Relaxed structures: GaAs/Al0.25Ga0.75As0.6875Sb0.3125 on GaAs(001)

Each layer is strained to the substrate's lattice, and an alloy is one quasirandom cell.

Bulk Al0.25Ga0.75As0.6875Sb0.3125, strained in its (001) plane (4 Al, 11 As, 12 Ga and 5 Sb atoms), relaxed in r2SCAN+rVV10:
32
Lattice="7.9917 0 0 0 7.9917 0 0 0 11.8713" pbc="T T T"
Ga 4.082 3.904 0.734
Ga 3.978 0.066 0.847
Ga 7.889 4.002 0.818
Al 0.016 0.004 0.961
As 2.024 0.015 2.32
As 5.966 0.013 2.311
Sb 2.013 3.987 2.289
As 5.965 3.98 2.299
Ga 5.971 5.994 3.737
Ga 2.003 1.908 3.813
Ga 5.986 1.997 3.754
Ga 2.018 6.09 3.794
As 3.997 1.974 5.199
As 7.989 1.968 5.189
As 0 6.027 5.188
As 3.995 6.024 5.2
Al 0.099 3.985 6.558
Ga 3.921 4 6.562
Ga 4.006 0.003 6.651
Al 7.989 0.016 6.66
As 2.014 0.019 8.084
As 5.987 0.034 8.068
As 2.014 3.971 8.077
Sb 5.989 3.978 8.095
Ga 2.006 5.988 9.471
Ga 5.996 6.112 9.53
Al 5.887 1.88 9.635
Ga 2.083 1.995 9.573
As 3.988 1.949 11.144
Sb 0.003 1.959 11.136
Sb 0.01 6.04 11.123
Sb 3.995 6.017 11.12

A superlattice of the two layers (5 Al, 42 As, 43 Ga and 6 Sb atoms), relaxed in r2SCAN:
96
Lattice="7.9917 0 0 0 7.9917 0 0 0 34.7608" pbc="T T T"
Ga 7.984 4.006 0.646
Ga 4.019 0.001 0.694
Ga 4.002 3.997 0.674
Ga 7.962 7.981 0.674
As 1.991 4.001 2.077
As 6 4.001 2.094
As 1.99 7.988 2.077
As 5.996 7.989 2.126
Ga 1.992 1.998 3.5
Ga 5.998 2.006 3.523
Ga 1.995 5.995 3.509
Ga 5.995 5.988 3.53
As 0.005 2.001 4.938
As 3.99 2.001 4.93
As 0.004 5.993 4.942
As 3.991 5.992 4.937
Ga 0.001 0.001 6.36
Ga 3.994 0.002 6.355
Ga 0.003 3.996 6.362
Ga 3.993 3.995 6.358
As 1.999 0.001 7.779
As 5.993 0.001 7.778
As 1.999 3.996 7.778
As 5.993 3.996 7.778
Ga 1.998 2.001 9.197
Ga 5.994 1.999 9.202
Ga 1.999 5.992 9.196
Ga 5.993 5.994 9.201
As 0.004 2.002 10.618
As 3.992 2.002 10.618
As 0.005 5.991 10.617
As 3.992 5.992 10.619
Ga 0.012 0 12.031
Ga 3.985 0.002 12.031
Ga 0.002 3.997 12.045
Ga 3.994 3.996 12.044
As 5.994 0.001 13.42
As 1.998 0.001 13.471
As 2 3.996 13.472
As 5.993 3.997 13.458
Ga 5.994 6.016 14.85
Ga 1.999 2.001 14.898
Ga 5.995 1.978 14.85
Ga 1.999 5.993 14.895
As 4.022 1.981 16.299
As 7.968 1.98 16.296
As 4.021 6.011 16.295
As 7.968 6.014 16.293
Al 7.977 -0.001 17.748
Ga 4.086 3.999 17.682
Ga 7.9 3.998 17.675
Ga 4.011 7.988 17.756
Sb 1.996 4 19.192
As 5.997 4.001 19.2
As 1.993 7.989 19.156
As 5.999 7.988 19.2
Ga 5.992 1.995 20.63
Ga 6 5.999 20.647
Ga 2.001 1.889 20.674
Ga 1.993 6.105 20.688
As 0.002 1.962 22.075
As 3.996 1.968 22.074
As 0.004 6.03 22.118
As 3.993 6.028 22.08
Ga 4.004 0.002 23.543
Al 0.1 3.974 23.462
Ga 3.926 3.998 23.45
Al 7.988 0.024 23.57
As 2.016 0.021 24.988
As 5.982 0.038 24.975
As 2.02 3.966 24.976
Sb 5.988 3.976 25.005
Ga 2.007 5.984 26.374
Ga 5.995 6.117 26.445
Ga 2.082 1.995 26.481
Al 5.883 1.877 26.553
Sb 0.016 6.046 28.041
Sb 3.99 6.016 28.039
As 3.981 1.94 28.061
Sb 0.005 1.951 28.056
Ga 4.076 3.895 29.522
Ga 7.883 4 29.604
Ga 3.96 0.063 29.653
Al 0.031 0.003 29.771
As 5.964 0.016 31.099
Sb 2.007 3.983 31.084
As 5.959 3.975 31.086
As 2.025 0.022 31.171
Ga 5.96 5.994 32.518
Ga 5.987 1.996 32.552
Ga 2.024 6.062 32.623
Ga 2.001 1.939 32.661
As 4.02 1.989 34.03
As 7.963 1.984 34.017
As 4.019 6.005 34.025
As 7.964 6.007 33.971
